Relaxed structures: I-42d CdSiAs2(110) on P-4m2 HgCdTe2(100) [zincblende (110)]

2 cells of CdSiAs2(110) on 3 of HgCdTe2(100), with [1-10] along [011]; the film is strained by +3.6% and −4.0% in the plane and −0.4% along its normal. The learned potential PET-MAD placed the film on the substrate, for up to three pairs of terminations. DFT then relaxed up to 6 Å on each side of the interface, with the rest of the substrate held and the rest of the film rigid, and the same atoms of each slab alone.

The interface (44 As, 37 Cd, 15 Hg, 22 Si and 30 Te atoms), relaxed in r2SCAN+rVV10:
148
Lattice="4.6089 6.5552 0 -9.2178 6.5552 0 0 0 57.6" pbc="T T F"
Te 0.003 1.511 6.512
Te -4.606 8.066 6.512
Te 0.003 8.066 6.512
Cd -2.301 2.846 7.333
Cd -6.91 9.401 7.333
Cd -2.301 9.401 7.333
Hg 0.003 0.12 8.936
Hg -4.606 6.675 8.936
Hg 0.003 6.675 8.936
Te -6.912 4.975 9.104
Te -2.304 4.975 9.104
Te 2.305 4.975 9.104
Te 0 1.646 11.358
Cd -2.304 3.278 11.358
Cd 2.304 3.278 11.358
Te -4.609 8.201 11.358
Te 0 8.201 11.358
Cd -2.304 9.833 11.358
Hg 0 0 13.662
Te -2.304 4.909 13.662
Te 2.304 4.909 13.662
Hg -4.609 6.555 13.662
Hg 0 6.555 13.662
Te -2.304 11.464 13.662
Te 0 1.646 15.967
Cd -2.304 3.278 15.967
Cd 2.304 3.278 15.967
Te -4.609 8.201 15.967
Te 0 8.201 15.967
Cd -2.304 9.833 15.967
Hg 0 0 18.271
Te -2.304 4.909 18.271
Te 2.304 4.909 18.271
Hg -4.609 6.555 18.271
Hg 0 6.555 18.271
Te -2.304 11.464 18.271
Te 0 1.646 20.576
Cd -2.304 3.278 20.576
Cd 2.304 3.278 20.576
Te -4.609 8.201 20.576
Te 0 8.201 20.576
Cd -2.304 9.833 20.576
Hg 0 0 22.88
Te -2.304 4.909 22.88
Te 2.304 4.909 22.88
Hg -4.609 6.555 22.88
Hg 0 6.555 22.88
Te -2.304 11.464 22.88
Cd -6.912 9.779 25.116
Te -0.051 1.732 25.192
Cd -2.37 3.376 25.239
Te -4.677 8.117 25.174
Te -0.02 8.275 25.155
Cd -2.45 9.841 25.257
Hg 0.362 6.24 27.128
Te 2.87 5.029 27.154
Te -2.314 5.244 27.306
Hg -4.84 6.592 27.558
Hg 0.367 0.786 27.773
Te -1.591 10.566 27.948
As 1.653 7.822 29.349
Cd -5.872 10.399 29.622
As -5.481 7.837 29.7
Cd -2.738 3.824 29.82
Si -7.644 7.052 29.918
As -0.193 4.607 30.037
As -3.121 11.178 29.999
Si -0.108 6.919 30.408
As -1.807 7.91 31.65
As 0.431 1.336 31.814
Cd 2.565 7.077 31.797
Si -1.802 10.26 31.838
Cd -4.302 7.048 31.878
Si 0.479 3.691 32.044
As -4.18 4.451 31.979
As 2.695 4.448 32.128
As -3.001 10.977 33.765
As -0.804 4.439 33.869
Si -3.041 3.747 33.96
Cd -7.629 7.02 33.997
Cd -0.792 7.042 33.957
Si -5.248 10.329 33.985
As -5.205 7.981 34.147
As 1.653 7.955 34.132
As -4.059 4.685 35.881
As 2.855 4.685 35.881
Cd 0.425 3.761 36.049
Si -4.169 7.03 36.045
Si 2.745 7.03 36.045
Cd -1.879 10.316 36.049
As 0.374 1.158 36.217
As -1.93 7.713 36.217
As -5.388 7.71 37.955
As 1.525 7.71 37.955
Cd -3.033 3.759 38.126
Si -7.626 7.028 38.125
Si -0.713 7.028 38.125
Cd -5.337 10.314 38.126
As -0.604 4.684 38.293
As -2.909 11.239 38.293
As 0.55 1.408 40.034
As -1.754 7.963 40.034
Si 0.44 3.752 40.198
Cd -4.184 7.038 40.203
Cd 2.729 7.038 40.203
Si -1.864 10.308 40.198
As -4.235 4.435 40.37
As 2.679 4.435 40.37
As -0.779 4.432 42.109
As -3.084 10.988 42.109
Si -3.017 3.75 42.278
Cd -7.642 7.036 42.279
Cd -0.728 7.036 42.279
Si -5.321 10.305 42.278
As -5.213 7.962 42.446
As 1.7 7.962 42.446
As -4.059 4.685 44.188
As 2.855 4.685 44.188
Cd 0.425 3.761 44.356
Si -4.169 7.03 44.352
Si 2.745 7.03 44.352
Cd -1.879 10.316 44.356
As 0.374 1.158 44.523
As -1.93 7.713 44.523
As -5.383 7.721 46.283
As 1.53 7.721 46.283
Cd -3.007 3.783 46.413
Si -7.622 7.006 46.407
Si -0.709 7.006 46.407
Cd -5.311 10.338 46.413
As -0.56 4.664 46.603
As -2.865 11.219 46.603
As 0.5 1.389 48.271
As -1.804 7.944 48.271
Si 0.506 3.733 48.533
Si -1.798 10.289 48.533
Cd -4.269 7.123 48.639
Cd 2.644 7.123 48.639
As -4.164 4.475 48.7
As 2.749 4.475 48.7
Si -2.721 3.296 50.116
Cd -7.325 6.806 50.133
Cd -0.412 6.806 50.133
Si -5.025 9.851 50.116
As -0.611 4.204 50.561
As -2.915 10.759 50.561
As -5.164 7.852 51.096
As 1.749 7.852 51.096

The strained slab of I-42d CdSiAs2(110) alone (44 As, 22 Cd and 22 Si atoms), relaxed in r2SCAN+rVV10:
88
Lattice="4.6089 6.5552 0 -9.2178 6.5552 0 0 0 35.84" pbc="T T F"
As -5.273 7.667 7.017
As 1.64 7.666 7.017
As -0.331 4.615 7.567
As -2.636 11.171 7.567
Cd -2.703 3.509 7.958
Si -7.106 6.909 8.049
Si -0.192 6.908 8.05
Cd -5.008 10.065 7.957
As 0.507 1.343 9.432
As -1.798 7.898 9.432
Cd -4.311 7.072 9.472
Cd 2.602 7.071 9.473
Si 0.476 3.709 9.593
Si -1.828 10.264 9.593
As -4.224 4.475 9.832
As 2.689 4.475 9.832
As -0.742 4.407 11.521
As -3.046 10.962 11.521
Si -2.994 3.761 11.716
Cd -7.652 7.007 11.708
Cd -0.74 7.007 11.708
Si -5.298 10.316 11.716
As -5.212 7.961 11.83
As 1.701 7.961 11.83
As -4.058 4.688 13.602
As 2.856 4.688 13.602
Cd 0.426 3.763 13.77
Si -4.168 7.032 13.766
Si 2.746 7.032 13.766
Cd -1.878 10.318 13.77
As 0.375 1.16 13.937
As -1.929 7.715 13.937
As -5.387 7.713 15.676
As 1.526 7.713 15.676
Cd -3.032 3.761 15.847
Si -7.625 7.03 15.846
Si -0.712 7.03 15.846
Cd -5.336 10.316 15.847
As -0.603 4.687 16.014
As -2.908 11.242 16.014
As 0.551 1.41 17.755
As -1.753 7.965 17.755
Si 0.441 3.755 17.919
Cd -4.183 7.041 17.923
Cd 2.73 7.041 17.923
Si -1.863 10.31 17.919
As -4.234 4.438 18.091
As 2.679 4.438 18.091
As -0.778 4.435 19.829
As -3.083 10.99 19.829
Si -3.016 3.753 19.999
Cd -7.641 7.039 20
Cd -0.728 7.039 20
Si -5.321 10.308 19.999
As -5.212 7.964 20.167
As 1.701 7.964 20.167
As -4.058 4.688 21.908
As 2.856 4.688 21.908
Cd 0.426 3.763 22.076
Si -4.168 7.032 22.072
Si 2.746 7.032 22.072
Cd -1.878 10.318 22.076
As 0.375 1.16 22.244
As -1.929 7.715 22.244
As -5.382 7.724 24.003
As 1.531 7.724 24.003
Cd -3.006 3.785 24.134
Si -7.621 7.008 24.128
Si -0.708 7.008 24.128
Cd -5.31 10.34 24.134
As -0.56 4.666 24.324
As -2.864 11.221 24.324
As 0.501 1.391 25.991
As -1.804 7.947 25.991
Si 0.507 3.736 26.254
Si -1.797 10.291 26.254
As -4.163 4.478 26.421
As 2.75 4.478 26.421
Cd -4.268 7.126 26.359
Cd 2.645 7.126 26.359
Si -2.72 3.298 27.837
Si -5.024 9.854 27.837
Cd -7.324 6.809 27.854
Cd -0.411 6.809 27.854
As -0.61 4.206 28.282
As -2.914 10.761 28.282
As -5.163 7.854 28.817
As 1.75 7.854 28.817

The interface (44 As, 37 Cd, 15 Hg, 22 Si and 30 Te atoms), relaxed in r2SCAN+rVV10:
148
Lattice="4.6089 6.5552 0 -9.2178 6.5552 0 0 0 60.48" pbc="T T F"
Te -2.307 4.779 7.929
Te 2.302 4.779 7.929
Te -2.307 11.334 7.929
Hg -4.61 6.106 8.728
Hg -0.001 6.106 8.728
Hg -4.61 12.661 8.728
Cd -2.302 3.359 10.37
Cd 2.307 3.359 10.37
Cd -2.302 9.914 10.37
Te 0.002 1.704 10.472
Te -4.607 8.259 10.472
Te 0.002 8.259 10.472
Hg 0 0 12.752
Te -2.304 4.909 12.752
Te 2.304 4.909 12.752
Hg -4.609 6.555 12.752
Hg 0 6.555 12.752
Te -2.304 11.464 12.752
Te 0 1.646 15.056
Cd -2.304 3.278 15.056
Cd 2.304 3.278 15.056
Te -4.609 8.201 15.056
Te 0 8.201 15.056
Cd -2.304 9.833 15.056
Hg 0 0 17.361
Te -2.304 4.909 17.361
Te 2.304 4.909 17.361
Hg -4.609 6.555 17.361
Hg 0 6.555 17.361
Te -2.304 11.464 17.361
Te 0 1.646 19.665
Cd -2.304 3.278 19.665
Cd 2.304 3.278 19.665
Te -4.609 8.201 19.665
Te 0 8.201 19.665
Cd -2.304 9.833 19.665
Hg 0 0 21.97
Te -2.304 4.909 21.97
Te 2.304 4.909 21.97
Hg -4.609 6.555 21.97
Hg 0 6.555 21.97
Te -2.304 11.464 21.97
Te 0 1.646 24.274
Cd -2.304 3.278 24.274
Cd 2.304 3.278 24.274
Te -4.609 8.201 24.274
Te 0 8.201 24.274
Cd -2.304 9.833 24.274
Hg -4.675 6.202 26.27
Hg -0.01 0.028 26.565
Te -2.252 4.868 26.635
Te 2.303 4.974 26.566
Hg -0.032 6.615 26.631
Te -2.437 11.37 26.579
Te 0.365 1.721 28.734
Te -0.13 8.503 28.695
Cd -2.099 3.057 28.903
Cd -2.612 9.822 28.969
Cd -6.659 10.123 28.992
Te -4.465 7.659 29.158
As -0.849 4.681 30.846
As -3.246 11.133 31.102
Cd -8.054 7.131 31.188
Cd -0.592 7.24 31.278
Si -5.481 10.504 31.252
As -5.495 8.088 31.532
As 1.917 8.065 31.531
Si -2.606 3.801 31.944
As -4.277 4.772 33.188
As 2.658 4.763 33.221
Cd 0.199 3.921 33.254
Si -4.196 7.111 33.331
Cd -2.176 10.451 33.346
Si 2.68 7.098 33.494
As -1.975 7.854 33.468
As 0.283 1.299 33.579
As -5.426 7.854 35.232
As 1.404 7.838 35.33
Cd -3.183 3.88 35.449
Si -0.831 7.146 35.437
Si -7.671 7.186 35.448
Cd -5.46 10.455 35.438
As -0.742 4.8 35.587
As -3.026 11.394 35.623
As 0.44 1.537 37.348
As -1.864 8.092 37.348
Si 0.33 3.882 37.512
Cd -4.294 7.168 37.517
Cd 2.619 7.168 37.517
Si -1.974 10.437 37.512
As -4.345 4.565 37.684
As 2.568 4.565 37.684
As -0.889 4.562 39.423
As -3.194 11.117 39.423
Si -3.127 3.88 39.592
Cd -7.752 7.166 39.593
Cd -0.839 7.166 39.593
Si -5.432 10.435 39.592
As -5.324 8.091 39.76
As 1.59 8.091 39.76
As -4.169 4.815 41.502
As 2.745 4.815 41.502
Cd 0.315 3.89 41.67
Si -4.279 7.16 41.665
Si 2.634 7.16 41.665
Cd -1.99 10.445 41.67
As 0.264 1.287 41.837
As -2.041 7.842 41.837
As -5.498 7.84 43.576
As 1.415 7.84 43.576
Cd -3.143 3.888 43.747
Si -7.736 7.157 43.745
Si -0.823 7.157 43.745
Cd -5.448 10.444 43.747
As -0.715 4.814 43.913
As -3.019 11.369 43.913
As 0.44 1.537 45.655
As -1.864 8.092 45.655
Si 0.33 3.882 45.819
Cd -4.294 7.168 45.823
Cd 2.619 7.168 45.823
Si -1.974 10.437 45.819
As -4.345 4.565 45.99
As 2.568 4.565 45.99
As -0.884 4.573 47.75
As -3.189 11.128 47.75
Si -3.123 3.858 47.875
Cd -7.726 7.19 47.88
Cd -0.812 7.19 47.88
Si -5.428 10.413 47.875
As -5.28 8.071 48.071
As 1.634 8.071 48.071
As -4.219 4.796 49.738
As 2.694 4.796 49.738
Si -4.213 7.141 50
Si 2.7 7.141 50
Cd 0.229 3.975 50.106
Cd -2.075 10.53 50.106
As 0.335 1.327 50.167
As -1.97 7.882 50.167
Cd -2.827 3.658 51.601
Si -7.44 6.703 51.583
Si -0.527 6.703 51.583
Cd -5.131 10.213 51.601
As -5.33 7.611 52.029
As 1.584 7.611 52.029
As -0.665 4.704 52.563
As -2.97 11.259 52.563
